Relaxed point defects in CdZn4Te5 (P3m1)

Each is one defect in a periodic cell, named by the atoms that it adds and removes. Nearby atoms may have rearranged, and its site needn't be the most stable one. Unless it was free, the lattice is the bulk crystal's, which may come from another functional.

Cu in place of one Zn atom (Cd18CuTe90Zn71, charge +1), relaxed in r2SCAN+rVV10:
180
Lattice="13.02 0 0 6.51 11.2757 0 0 0 35.9829" pbc="T T T"
Cd 4.358 0.036 0.01
Cd 8.703 0.038 0.01
Cd 6.53 3.794 0.013
Cd 15.207 3.792 0.04
Cd 8.709 7.558 0.009
Cd 13.042 7.55 0.01
Cd 17.38 7.554 0.012
Cd 0.022 0.036 0.056
Cd 10.871 3.797 0.052
Te 12.996 0.031 2.833
Te 6.474 3.717 2.806
Te 10.873 3.706 2.828
Te 15.102 3.697 2.815
Te 8.646 7.481 2.806
Te 12.987 7.486 2.806
Te 17.323 7.483 2.807
Te 10.813 11.24 2.802
Te 15.168 11.248 2.8
Zn 4.264 2.472 3.645
Zn 8.675 2.48 3.648
Cu 12.979 2.468 3.646
Zn 10.801 6.191 3.646
Zn 15.145 6.19 3.647
Zn 8.601 9.987 3.645
Zn 17.355 10 3.646
Zn 6.47 6.222 3.656
Zn 12.982 9.985 3.653
Te 13.022 2.52 6.191
Te 4.338 2.536 6.277
Te 8.704 2.536 6.28
Te 6.522 6.284 6.284
Te 10.859 6.279 6.281
Te 15.205 6.27 6.281
Te 8.686 10.046 6.279
Te 13.038 10.049 6.281
Te 17.386 10.048 6.279
Cd 4.361 0.036 7.469
Cd 8.714 0.037 7.471
Cd 13.056 0.084 7.474
Cd 6.534 3.789 7.475
Cd 10.926 3.778 7.476
Cd 15.165 3.765 7.478
Cd 13.046 7.544 7.468
Cd 4.364 7.551 7.475
Cd 8.71 7.554 7.477
Te 2.163 3.733 10.263
Te 6.504 3.732 10.257
Te 10.844 3.734 10.262
Te 4.333 7.491 10.258
Te 8.674 7.491 10.263
Te 13.015 7.492 10.256
Te 6.504 11.25 10.261
Te 10.845 11.25 10.256
Te 15.185 11.251 10.255
Zn 4.33 2.471 11.138
Zn 8.672 2.473 11.137
Zn 13.008 2.471 11.142
Zn 6.5 6.231 11.137
Zn 10.84 6.231 11.139
Zn 15.179 6.232 11.138
Zn 8.668 9.99 11.139
Zn 13.011 9.99 11.137
Zn 17.352 9.991 11.137
Te 4.361 2.519 13.769
Te 8.701 2.519 13.768
Te 13.041 2.52 13.773
Te 6.531 6.278 13.769
Te 10.871 6.279 13.77
Te 15.211 6.279 13.769
Te 8.702 10.037 13.77
Te 13.041 10.037 13.767
Te 17.381 10.037 13.768
Zn 0.026 0.018 14.652
Zn 4.366 0.018 14.652
Zn 8.706 0.018 14.651
Zn 2.196 3.777 14.652
Zn 6.536 3.777 14.651
Zn 10.876 3.777 14.652
Zn 4.366 7.536 14.651
Zn 8.707 7.536 14.652
Zn 13.046 7.536 14.652
Te 2.169 3.744 17.285
Te 6.509 3.744 17.285
Te 10.849 3.744 17.286
Te 4.339 7.503 17.285
Te 8.679 7.503 17.286
Te 13.019 7.503 17.286
Te 6.51 11.261 17.286
Te 10.849 11.261 17.286
Te 15.19 11.261 17.286
Zn 4.336 2.485 18.161
Zn 8.677 2.485 18.161
Zn 13.016 2.484 18.161
Zn 6.506 6.243 18.16
Zn 10.846 6.243 18.161
Zn 15.187 6.243 18.161
Zn 8.676 10.001 18.161
Zn 13.017 10.002 18.16
Zn 17.357 10.002 18.161
Te 4.339 2.504 20.799
Te 8.679 2.504 20.799
Te 13.02 2.504 20.799
Te 6.509 6.262 20.799
Te 10.85 6.262 20.799
Te 15.189 6.262 20.799
Te 8.68 10.021 20.799
Te 13.019 10.021 20.799
Te 17.359 10.021 20.799
Zn 0.002 0.001 21.667
Zn 4.342 0.001 21.667
Zn 8.682 0.001 21.667
Zn 2.172 3.76 21.667
Zn 6.512 3.759 21.667
Zn 10.852 3.76 21.667
Zn 4.342 7.518 21.667
Zn 8.682 7.518 21.667
Zn 13.022 7.518 21.667
Te 2.162 3.738 24.308
Te 6.501 3.738 24.307
Te 10.842 3.738 24.307
Te 4.332 7.496 24.307
Te 8.671 7.496 24.307
Te 13.012 7.497 24.308
Te 6.501 11.255 24.307
Te 10.842 11.255 24.307
Te 15.182 11.255 24.307
Zn 4.33 2.48 25.169
Zn 8.669 2.48 25.168
Zn 13.01 2.48 25.169
Zn 6.499 6.238 25.169
Zn 10.839 6.238 25.168
Zn 15.179 6.238 25.169
Zn 8.669 9.997 25.168
Zn 13.01 9.997 25.169
Zn 17.349 9.997 25.168
Te 4.338 2.506 27.815
Te 8.678 2.506 27.814
Te 13.018 2.506 27.814
Te 6.508 6.264 27.815
Te 10.848 6.264 27.814
Te 15.188 6.264 27.815
Te 8.678 10.023 27.813
Te 13.019 10.023 27.815
Te 17.358 10.023 27.814
Zn 0.002 0.004 28.677
Zn 4.341 0.004 28.677
Zn 8.682 0.004 28.677
Zn 2.171 3.762 28.677
Zn 6.512 3.762 28.678
Zn 10.852 3.762 28.677
Zn 4.341 7.521 28.678
Zn 8.681 7.521 28.678
Zn 13.021 7.52 28.677
Te 6.48 3.738 31.327
Te 10.821 3.739 31.325
Te 15.159 3.738 31.326
Te 8.649 7.498 31.325
Te 12.99 7.498 31.324
Te 17.329 7.498 31.326
Te 10.821 11.256 31.325
Te 15.16 11.257 31.326
Te 19.499 11.258 31.324
Zn 4.304 2.479 32.175
Zn 8.646 2.481 32.176
Zn 12.984 2.48 32.182
Zn 6.474 6.239 32.176
Zn 10.815 6.24 32.174
Zn 15.153 6.239 32.175
Zn 8.644 9.999 32.175
Zn 12.985 9.998 32.175
Zn 17.326 10 32.176
Te 4.346 2.536 34.811
Te 8.699 2.537 34.813
Te 13.027 2.53 34.812
Te 6.524 6.293 34.811
Te 10.865 6.283 34.806
Te 15.203 6.284 34.81
Te 8.684 10.059 34.806
Te 13.033 10.052 34.811
Te 17.379 10.056 34.812

Ag in place of one Zn atom (AgCd8Te40Zn31, charge -1), relaxed in r2SCAN+rVV10:
80
Lattice="8.68 0 0 4.34 7.5171 0 0 0 35.9829" pbc="T T T"
Cd 0.041 0.034 0.014
Cd 2.236 3.84 0.001
Cd 6.515 3.831 0.019
Cd 4.369 0.054 0.06
Te 10.822 3.746 2.743
Te 6.443 3.782 2.762
Te 4.322 7.437 2.753
Te 8.662 7.51 2.832
Zn 4.292 2.551 3.566
Zn 6.444 6.226 3.607
Zn 10.866 6.195 3.571
Ag 8.592 2.435 3.747
Te 4.357 2.559 6.238
Te 10.878 6.292 6.243
Te 6.521 6.3 6.276
Te 8.698 2.546 6.467
Cd 4.384 0.06 7.386
Cd 0.024 0.024 7.468
Cd 2.224 3.821 7.463
Cd 6.514 3.822 7.466
Te 8.676 7.496 10.243
Te 2.173 3.737 10.291
Te 6.488 3.743 10.296
Te 4.332 7.477 10.298
Zn 4.324 2.462 11.136
Zn 8.661 2.469 11.1
Zn 6.505 6.233 11.131
Zn 10.827 6.228 11.134
Te 4.362 2.516 13.795
Te 8.702 2.527 13.771
Te 6.532 6.284 13.789
Te 10.868 6.285 13.793
Zn 0.032 0.035 14.64
Zn 2.201 3.785 14.642
Zn 6.544 3.785 14.64
Zn 4.37 0.024 14.654
Te 2.169 3.746 17.29
Te 6.51 3.746 17.289
Te 4.34 7.506 17.289
Te 8.679 7.504 17.298
Zn 4.331 2.482 18.16
Zn 8.671 2.48 18.16
Zn 6.499 6.238 18.16
Zn 10.842 6.238 18.16
Te 4.346 2.509 20.799
Te 8.686 2.509 20.798
Te 6.516 6.267 20.798
Te 10.857 6.267 20.798
Zn 0.017 0.014 21.679
Zn 4.357 0.013 21.679
Zn 2.186 3.772 21.678
Zn 6.527 3.772 21.679
Te 2.158 3.736 24.306
Te 6.499 3.736 24.305
Te 4.329 7.495 24.305
Te 8.669 7.494 24.307
Zn 4.319 2.471 25.19
Zn 8.659 2.47 25.19
Zn 6.488 6.228 25.19
Zn 10.83 6.228 25.191
Te 4.343 2.514 27.805
Te 8.683 2.51 27.806
Te 6.511 6.268 27.806
Te 10.856 6.267 27.807
Zn 0.016 0.018 28.707
Zn 4.356 0.018 28.687
Zn 2.182 3.773 28.707
Zn 6.527 3.775 28.705
Te 6.489 3.74 31.312
Te 10.82 3.743 31.314
Te 8.652 7.501 31.291
Te 12.993 7.51 31.314
Zn 4.301 2.472 32.187
Zn 8.641 2.479 32.241
Zn 6.471 6.237 32.188
Zn 10.805 6.241 32.19
Te 4.359 2.523 34.774
Te 8.697 2.552 34.824
Te 6.542 6.312 34.775
Te 10.854 6.328 34.776

Ag in place of one Zn atom (AgCd8Te40Zn31, charge +1), relaxed in r2SCAN+rVV10:
80
Lattice="8.68 0 0 4.34 7.5171 0 0 0 35.9829" pbc="T T T"
Cd 0.082 0.023 0.007
Cd 4.393 0.053 0.036
Te 2.219 3.734 2.72
Te 6.446 3.747 2.753
Te 4.344 7.408 2.759
Te 8.664 7.454 2.817
Zn 4.307 2.432 3.665
Ag 8.653 2.447 3.681
Zn 6.442 6.169 3.658
Zn 10.841 6.179 3.652
Te 4.386 2.555 6.282
Te 6.546 6.293 6.285
Te 10.904 6.291 6.275
Te 8.712 2.533 6.375
Cd 0.088 0.054 7.549
Cd 4.415 0.062 7.482
Cd 2.246 3.828 7.537
Cd 6.595 3.84 7.551
Te 2.162 3.725 10.307
Te 6.488 3.733 10.32
Te 4.329 7.468 10.321
Te 8.674 7.486 10.273
Zn 4.31 2.447 11.187
Zn 8.647 2.452 11.169
Zn 6.498 6.223 11.192
Zn 10.814 6.214 11.189
Te 4.364 2.52 13.807
Te 8.707 2.53 13.795
Te 6.538 6.287 13.809
Te 10.872 6.288 13.808
Zn 0.038 0.039 14.672
Zn 4.377 0.033 14.691
Zn 2.208 3.793 14.675
Zn 6.548 3.79 14.671
Te 2.166 3.741 17.301
Te 6.507 3.74 17.298
Te 4.337 7.5 17.299
Te 8.677 7.501 17.314
Zn 4.326 2.478 18.174
Zn 8.666 2.475 18.17
Zn 6.494 6.232 18.171
Zn 10.838 6.233 18.173
Te 4.347 2.51 20.805
Te 8.688 2.509 20.801
Te 6.517 6.267 20.803
Te 10.858 6.268 20.804
Zn 0.019 0.015 21.675
Zn 4.359 0.014 21.677
Zn 2.188 3.773 21.676
Zn 6.529 3.773 21.676
Te 6.498 3.737 24.308
Te 10.837 3.738 24.308
Te 4.327 7.496 24.308
Te 8.667 7.496 24.31
Zn 4.317 2.474 25.167
Zn 8.658 2.472 25.167
Zn 6.486 6.23 25.167
Zn 10.828 6.231 25.167
Te 4.347 2.51 27.802
Te 8.688 2.51 27.802
Te 6.515 6.267 27.801
Te 10.86 6.267 27.802
Zn 4.359 0.014 28.647
Zn 0.02 0.018 28.66
Zn 2.188 3.773 28.662
Zn 6.531 3.772 28.659
Te 6.495 3.725 31.301
Te 10.829 3.736 31.306
Te 8.649 7.489 31.283
Te 12.995 7.502 31.302
Zn 4.308 2.459 32.135
Zn 6.469 6.221 32.129
Zn 10.808 6.235 32.131
Zn 8.653 2.471 32.181
Te 4.398 2.518 34.765
Te 8.727 2.537 34.814
Te 6.57 6.308 34.756
Te 10.88 6.341 34.761
Cd 2.269 3.848 35.931
Cd 6.559 3.836 35.978

Ag in place of one Zn atom (AgCd8Te40Zn31, atomic moments summing to 0.7 μB), relaxed in r2SCAN+rVV10:
80
Lattice="8.68 0 0 4.34 7.5171 0 0 0 35.9829" pbc="T T T"
Cd 4.368 0.053 0.032
Te 2.18 3.766 2.726
Te 4.314 7.426 2.749
Te 6.423 3.776 2.752
Te 8.642 7.489 2.816
Zn 4.281 2.486 3.634
Zn 6.423 6.21 3.639
Zn 10.822 6.213 3.635
Ag 8.617 2.455 3.695
Te 4.356 2.56 6.265
Te 6.529 6.303 6.277
Te 10.885 6.293 6.268
Te 8.688 2.542 6.401
Cd 4.393 0.062 7.445
Cd 0.054 0.043 7.513
Cd 2.215 3.821 7.509
Cd 6.543 3.839 7.515
Te 2.162 3.735 10.294
Te 6.489 3.74 10.302
Te 4.328 7.477 10.302
Te 8.672 7.494 10.254
Zn 8.655 2.461 11.141
Zn 4.315 2.459 11.158
Zn 6.499 6.233 11.16
Zn 10.819 6.226 11.16
Te 4.361 2.519 13.791
Te 8.702 2.527 13.78
Te 6.534 6.285 13.791
Te 10.87 6.287 13.792
Zn 0.034 0.035 14.657
Zn 4.372 0.028 14.666
Zn 2.203 3.788 14.657
Zn 6.544 3.787 14.657
Te 2.17 3.747 17.29
Te 6.51 3.747 17.29
Te 4.34 7.506 17.289
Te 8.68 7.505 17.296
Zn 4.331 2.482 18.166
Zn 8.671 2.48 18.165
Zn 6.5 6.239 18.166
Zn 10.842 6.239 18.165
Te 4.347 2.51 20.8
Te 8.688 2.509 20.798
Te 6.517 6.267 20.799
Te 10.858 6.268 20.799
Zn 0.018 0.014 21.674
Zn 4.358 0.014 21.675
Zn 2.187 3.772 21.674
Zn 6.528 3.772 21.674
Te 2.16 3.739 24.306
Te 6.5 3.739 24.306
Te 4.33 7.498 24.306
Te 8.67 7.498 24.308
Zn 4.32 2.475 25.174
Zn 8.661 2.474 25.174
Zn 6.49 6.232 25.174
Zn 10.832 6.232 25.174
Te 4.343 2.515 27.805
Te 8.683 2.512 27.805
Te 6.512 6.27 27.804
Te 10.857 6.268 27.805
Zn 0.014 0.02 28.677
Zn 4.356 0.018 28.66
Zn 2.182 3.774 28.679
Zn 6.526 3.775 28.677
Te 6.485 3.735 31.309
Te 10.824 3.743 31.312
Te 8.647 7.496 31.288
Te 12.988 7.509 31.31
Zn 4.302 2.465 32.158
Zn 8.645 2.482 32.198
Zn 6.466 6.233 32.152
Zn 10.803 6.241 32.159
Te 4.37 2.526 34.775
Te 8.695 2.545 34.817
Te 6.544 6.314 34.765
Te 10.856 6.332 34.774
Cd 2.233 3.837 35.938
Cd 0.046 0.028 35.977
Cd 6.524 3.84 35.976

Bi in place of one Te atom (BiCd8Te39Zn32, charge -1), loosely relaxed in r2SCAN+rVV10:
80
Lattice="8.68 0 0 4.34 7.5171 0 0 0 35.9829" pbc="T T T"
Cd 2.256 3.847 0.017
Cd 6.465 3.799 0.029
Cd 0.079 0.106 0.059
Cd 8.715 7.502 0.072
Te 6.437 3.69 2.786
Te 10.82 3.71 2.779
Te 8.647 7.431 2.842
Te 4.325 7.47 2.822
Zn 4.279 2.431 3.687
Zn 8.632 2.447 3.721
Zn 6.464 6.163 3.756
Zn 10.81 6.171 3.753
Te 3.973 2.319 6.282
Bi 8.485 3.125 6.26
Te 11.224 6.51 6.298
Te 6.61 6.028 6.371
Cd 0.605 0.61 7.017
Cd 8.863 7.338 7.417
Cd 10.775 4.069 7.505
Cd 6.095 3.45 7.574
Te 8.668 0.001 10.064
Te 2.175 3.766 10.308
Te 6.487 3.763 10.325
Te 8.683 7.489 10.258
Zn 8.667 2.414 11.056
Zn 4.33 2.471 11.125
Zn 6.417 6.306 11.071
Zn 10.896 6.285 11.105
Te 8.702 2.539 13.744
Te 4.354 2.529 13.793
Te 6.523 6.305 13.751
Te 10.883 6.312 13.776
Zn 4.368 0.031 14.627
Zn 0.037 0.058 14.632
Zn 6.543 3.805 14.604
Zn 10.875 3.811 14.617
Te 8.682 0.004 17.289
Te 6.51 3.762 17.271
Te 10.847 3.761 17.281
Te 8.679 7.514 17.285
Zn 4.331 2.495 18.137
Zn 8.668 2.5 18.147
Zn 6.501 6.251 18.149
Zn 10.842 6.254 18.147
Te 4.354 2.518 20.789
Te 8.693 2.522 20.795
Te 6.524 6.276 20.797
Te 10.865 6.277 20.796
Zn 0.026 0.025 21.669
Zn 4.365 0.024 21.668
Zn 2.196 3.781 21.667
Zn 6.532 3.78 21.67
Te 2.166 3.745 24.306
Te 6.505 3.746 24.308
Te 4.335 7.506 24.306
Te 8.676 7.504 24.307
Zn 4.326 2.479 25.187
Zn 8.666 2.481 25.185
Zn 6.495 6.238 25.185
Zn 10.837 6.237 25.185
Te 4.344 2.511 27.813
Te 8.687 2.516 27.811
Te 6.513 6.267 27.811
Te 10.86 6.271 27.812
Zn 0.021 0.024 28.705
Zn 4.357 0.013 28.695
Zn 2.187 3.777 28.709
Zn 6.526 3.772 28.707
Te 6.484 3.737 31.324
Te 10.824 3.744 31.327
Te 8.654 7.488 31.31
Te 12.996 7.515 31.324
Zn 4.299 2.461 32.195
Zn 8.642 2.483 32.242
Zn 6.466 6.232 32.204
Zn 10.816 6.241 32.213
Te 4.339 2.462 34.791
Te 8.692 2.6 34.838
Te 6.52 6.288 34.804
Te 10.906 6.339 34.809

Bi in place of one Te atom (BiCd8Te39Zn32, charge +1), relaxed in r2SCAN+rVV10:
80
Lattice="8.68 0 0 4.34 7.5171 0 0 0 35.9829" pbc="T T T"
Cd 8.586 0.065 0.023
Te 2.227 3.611 2.632
Te 6.449 3.787 2.718
Te 8.65 7.399 2.8
Te 12.91 7.503 2.856
Zn 8.669 2.523 3.494
Zn 4.361 2.402 3.565
Zn 10.792 6.058 3.573
Zn 6.422 6.251 3.664
Bi 8.568 3.517 6.06
Te 4.811 2.209 6.228
Te 10.685 5.667 6.259
Te 6.157 6.574 6.324
Cd 8.66 7.271 7.493
Cd 9.192 1.159 7.611
Cd 2.717 3.332 7.654
Cd 6.319 4.147 7.736
Te 8.63 0.044 10.166
Te 2.172 3.693 10.341
Te 8.655 7.479 10.28
Te 6.455 3.797 10.43
Zn 10.822 6.24 11.147
Zn 8.624 2.434 11.238
Zn 6.421 6.331 11.224
Zn 4.31 2.437 11.265
Te 8.704 2.566 13.829
Te 6.523 6.333 13.825
Te 10.902 6.296 13.762
Te 4.376 2.51 13.854
Zn 4.399 0.013 14.713
Zn 8.712 0.068 14.719
Zn 2.223 3.817 14.701
Zn 6.541 3.827 14.709
Te 10.839 3.748 17.307
Te 6.491 3.755 17.316
Te 8.676 7.489 17.317
Te 12.999 7.514 17.322
Zn 4.313 2.471 18.183
Zn 8.652 2.49 18.191
Zn 6.481 6.244 18.193
Zn 10.832 6.232 18.204
Te 4.346 2.508 20.8
Te 8.687 2.514 20.806
Te 6.516 6.273 20.809
Te 10.858 6.268 20.814
Zn 0.018 0.019 21.681
Zn 4.358 0.016 21.683
Zn 2.189 3.771 21.681
Zn 6.525 3.774 21.677
Te 2.157 3.735 24.305
Te 6.494 3.74 24.301
Te 8.664 7.497 24.306
Te 13.002 7.5 24.305
Zn 4.318 2.474 25.166
Zn 8.654 2.477 25.162
Zn 6.482 6.233 25.158
Zn 10.825 6.229 25.16
Te 4.34 2.507 27.801
Te 8.681 2.507 27.796
Te 6.507 6.263 27.792
Te 10.847 6.263 27.794
Zn 0.005 0.009 28.639
Zn 4.344 0.007 28.639
Zn 2.178 3.768 28.654
Zn 6.523 3.77 28.65
Te 6.49 3.744 31.297
Te 10.828 3.73 31.304
Te 8.646 7.477 31.282
Te 12.983 7.505 31.283
Zn 4.314 2.454 32.101
Zn 8.642 2.47 32.145
Zn 6.455 6.241 32.123
Zn 10.815 6.234 32.114
Te 4.479 2.435 34.74
Te 8.742 2.528 34.794
Te 10.811 6.297 34.765
Te 6.411 6.369 34.775
Cd 2.341 3.77 35.778
Cd 6.59 3.867 35.854
Cd 8.632 7.494 35.96

Bi in place of one Te atom (BiCd18Te89Zn72, atomic moments summing to 0.7 μB), relaxed in r2SCAN+rVV10:
180
Lattice="13.02 0 0 6.51 11.2757 0 0 0 35.9829" pbc="T T T"
Cd 0.024 0.031 0.021
Cd 4.365 0.03 0.016
Cd 8.702 0.03 0.014
Cd 2.194 3.789 0.021
Cd 6.533 3.79 0.016
Cd 10.874 3.788 0.021
Cd 4.364 7.546 0.016
Cd 8.703 7.547 0.014
Cd 13.044 7.55 0.016
Te 2.174 3.743 2.82
Te 6.512 3.745 2.815
Te 10.855 3.742 2.819
Te 4.345 7.5 2.814
Te 8.681 7.502 2.812
Te 13.023 7.504 2.815
Te 6.513 11.261 2.818
Te 10.857 11.258 2.814
Te 15.192 11.261 2.813
Zn 4.344 2.484 3.668
Zn 8.68 2.486 3.667
Zn 13.024 2.486 3.679
Zn 6.513 6.244 3.675
Zn 10.851 6.248 3.663
Zn 15.192 6.247 3.668
Zn 8.684 10.003 3.664
Zn 13.025 10.003 3.679
Zn 17.359 10.002 3.665
Te 4.38 2.523 6.296
Te 8.706 2.522 6.295
Te 13.051 2.526 6.302
Te 6.54 6.284 6.305
Te 10.884 6.297 6.29
Te 15.224 6.293 6.295
Te 8.723 10.04 6.29
Te 13.058 10.046 6.309
Te 17.382 10.037 6.292
Cd 0.039 0.01 7.445
Cd 2.216 3.79 7.45
Cd 10.877 3.797 7.449
Cd 4.378 0.027 7.478
Cd 8.724 0.03 7.487
Cd 6.55 3.785 7.482
Cd 4.379 7.544 7.483
Cd 8.717 7.544 7.476
Cd 13.059 7.543 7.479
Te 2.191 3.76 10.243
Te 10.863 3.763 10.241
Te 6.525 11.262 10.237
Te 4.351 0.002 10.277
Te 8.697 0.012 10.285
Te 6.527 3.76 10.281
Te 8.689 7.516 10.272
Te 13.028 7.52 10.278
Te 17.364 7.526 10.282
Zn 4.344 2.511 11.128
Zn 8.708 2.524 11.142
Zn 13.032 2.494 11.133
Zn 10.852 6.247 11.131
Zn 15.194 6.247 11.125
Zn 6.512 6.27 11.138
Zn 8.678 10.023 11.133
Zn 13.032 10.029 11.141
Zn 17.381 10.038 11.143
Te 4.381 2.521 13.779
Bi 13.046 2.525 13.762
Te 8.759 2.562 13.785
Te 6.536 6.293 13.783
Te 10.874 6.337 13.774
Te 15.218 6.304 13.774
Te 8.739 10.027 13.775
Te 13.088 10.075 13.785
Te 17.429 10.071 13.785
Zn 0.123 0.043 14.687
Zn 4.386 0.01 14.659
Zn 8.762 0.058 14.651
Zn 2.292 3.846 14.73
Zn 6.576 3.801 14.66
Zn 10.951 3.884 14.698
Zn 4.385 7.575 14.657
Zn 8.716 7.556 14.664
Zn 13.05 7.574 14.652
Te 4.355 0.004 17.298
Te 8.703 0.015 17.292
Te 2.18 3.767 17.337
Te 6.517 3.766 17.293
Te 10.851 3.783 17.331
Te 4.348 7.521 17.293
Te 8.694 7.525 17.303
Te 13.031 7.53 17.293
Te 6.527 11.259 17.326
Zn 4.355 2.503 18.18
Zn 8.682 2.513 18.178
Zn 13.006 2.492 18.176
Zn 6.521 6.273 18.171
Zn 10.862 6.278 18.19
Zn 15.193 6.281 18.18
Zn 8.693 10.025 18.19
Zn 13.042 10.037 18.167
Zn 17.365 10.023 18.181
Te 4.369 2.519 20.816
Te 8.707 2.521 20.816
Te 13.048 2.521 20.817
Te 6.539 6.28 20.811
Te 10.881 6.286 20.825
Te 15.216 6.282 20.817
Te 8.714 10.037 20.825
Te 13.052 10.041 20.809
Te 17.386 10.036 20.818
Zn 0.031 0.017 21.686
Zn 4.375 0.016 21.691
Zn 8.71 0.018 21.689
Zn 2.2 3.776 21.685
Zn 6.541 3.777 21.687
Zn 10.881 3.777 21.686
Zn 4.371 7.533 21.688
Zn 8.71 7.534 21.691
Zn 13.052 7.54 21.691
Te 4.345 0 24.327
Te 8.685 0 24.325
Te 2.173 3.758 24.323
Te 6.515 3.759 24.323
Te 10.854 3.757 24.323
Te 4.346 7.516 24.324
Te 8.683 7.515 24.326
Te 13.024 7.518 24.327
Te 6.514 11.274 24.323
Zn 4.341 2.504 25.197
Zn 8.681 2.503 25.197
Zn 13.02 2.501 25.194
Zn 6.511 6.261 25.2
Zn 10.851 6.26 25.197
Zn 15.192 6.261 25.197
Zn 8.681 10.019 25.197
Zn 13.022 10.021 25.2
Zn 17.361 10.019 25.197
Te 4.354 2.516 27.834
Te 8.695 2.516 27.834
Te 13.035 2.515 27.831
Te 6.525 6.273 27.837
Te 10.866 6.274 27.833
Te 15.205 6.273 27.834
Te 8.695 10.033 27.834
Te 13.036 10.033 27.837
Te 17.375 10.032 27.834
Zn 0.016 0.01 28.705
Zn 4.356 0.011 28.706
Zn 8.698 0.011 28.706
Zn 2.185 3.768 28.706
Zn 6.526 3.768 28.706
Zn 10.867 3.769 28.705
Zn 4.356 7.527 28.706
Zn 8.697 7.528 28.705
Zn 13.036 7.527 28.706
Te 6.506 3.756 31.342
Te 10.848 3.756 31.341
Te 15.186 3.756 31.342
Te 8.678 7.515 31.342
Te 13.017 7.514 31.342
Te 17.356 7.516 31.342
Te 10.846 11.274 31.342
Te 15.188 11.274 31.342
Te 19.527 11.274 31.341
Zn 4.334 2.502 32.201
Zn 8.675 2.502 32.202
Zn 13.015 2.501 32.203
Zn 6.505 6.26 32.199
Zn 10.845 6.259 32.202
Zn 15.185 6.26 32.202
Zn 8.675 10.019 32.202
Zn 13.015 10.019 32.198
Zn 17.355 10.019 32.202
Te 4.358 2.531 34.828
Te 8.699 2.531 34.829
Te 13.039 2.53 34.83
Te 6.528 6.288 34.825
Te 10.869 6.288 34.829
Te 15.208 6.288 34.829
Te 8.698 10.049 34.829
Te 13.038 10.048 34.824
Te 17.379 10.047 34.829

As in place of one Te atom (AsCd8Te39Zn32, charge +1), loosely relaxed in r2SCAN+rVV10:
80
Lattice="8.68 0 0 4.34 7.5171 0 0 0 35.9829" pbc="T T T"
Cd 4.344 0.16 0.029
Cd 2.293 3.9 0.015
Cd 0.121 0.018 0.075
Cd 6.627 3.791 0.069
Te 4.316 0.006 2.8
Te 6.499 3.733 2.834
Te 10.842 3.751 2.787
Te 4.338 7.489 2.839
Zn 4.303 2.484 3.705
Zn 8.669 2.473 3.68
Zn 6.499 6.229 3.7
Zn 10.81 6.236 3.671
Te 8.732 2.54 6.289
Te 4.372 2.556 6.306
Te 6.554 6.296 6.304
Te 10.875 6.319 6.281
Cd 0.05 0.049 7.473
Cd 4.388 0.064 7.487
Cd 2.217 3.835 7.481
Cd 6.575 3.801 7.477
Te 2.165 3.735 10.27
Te 6.505 3.73 10.268
Te 4.333 7.491 10.266
Te 8.677 7.491 10.274
Zn 4.325 2.466 11.136
Zn 8.667 2.467 11.134
Zn 6.494 6.224 11.128
Zn 10.837 6.224 11.141
Te 4.351 2.52 13.777
Te 8.698 2.515 13.774
Te 6.527 6.274 13.768
Te 10.865 6.275 13.783
Zn 0.03 0.02 14.631
Zn 4.361 0.023 14.633
Zn 2.192 3.778 14.644
Zn 6.535 3.779 14.623
Te 6.478 3.724 17.27
Te 10.812 3.733 17.294
Te 4.326 7.485 17.278
Te 8.637 7.491 17.281
Zn 4.301 2.469 18.128
Zn 8.627 2.459 18.133
Zn 6.471 6.203 18.147
Zn 10.811 6.242 18.104
Te 4.281 2.507 20.791
Te 8.619 2.483 20.796
Te 6.469 6.192 20.812
Te 10.811 6.316 20.755
Zn 10.786 3.813 21.525
Zn 4.277 0.001 21.602
Zn 4.339 7.507 21.647
Zn 6.463 3.705 21.73
Te 10.661 3.863 24.182
Te 4.325 7.451 24.319
Te 8.563 7.495 24.266
Te 6.393 3.6 24.435
Zn 4.041 2.486 25.024
Zn 10.765 6.314 25.125
Zn 8.666 2.437 25.205
Zn 6.468 6.14 25.163
As 9.253 2.158 27.614
Te 3.283 2.426 27.7
Te 6.504 5.92 27.817
Te 10.74 6.681 27.772
Zn 4.062 0.019 28.733
Zn 0.139 0.016 28.763
Zn 7.819 3.847 28.855
Zn 10.743 4.372 28.944
Te 6.63 3.668 31.207
Te 4.326 0.02 31.327
Te 10.821 3.856 31.447
Te 4.407 7.483 31.354
Zn 4.336 2.503 32.143
Zn 6.546 6.158 32.215
Zn 8.668 2.444 32.322
Zn 10.859 6.354 32.288
Te 4.425 2.627 34.739
Te 6.591 6.26 34.81
Te 8.799 2.523 34.89
Te 10.875 6.42 34.864
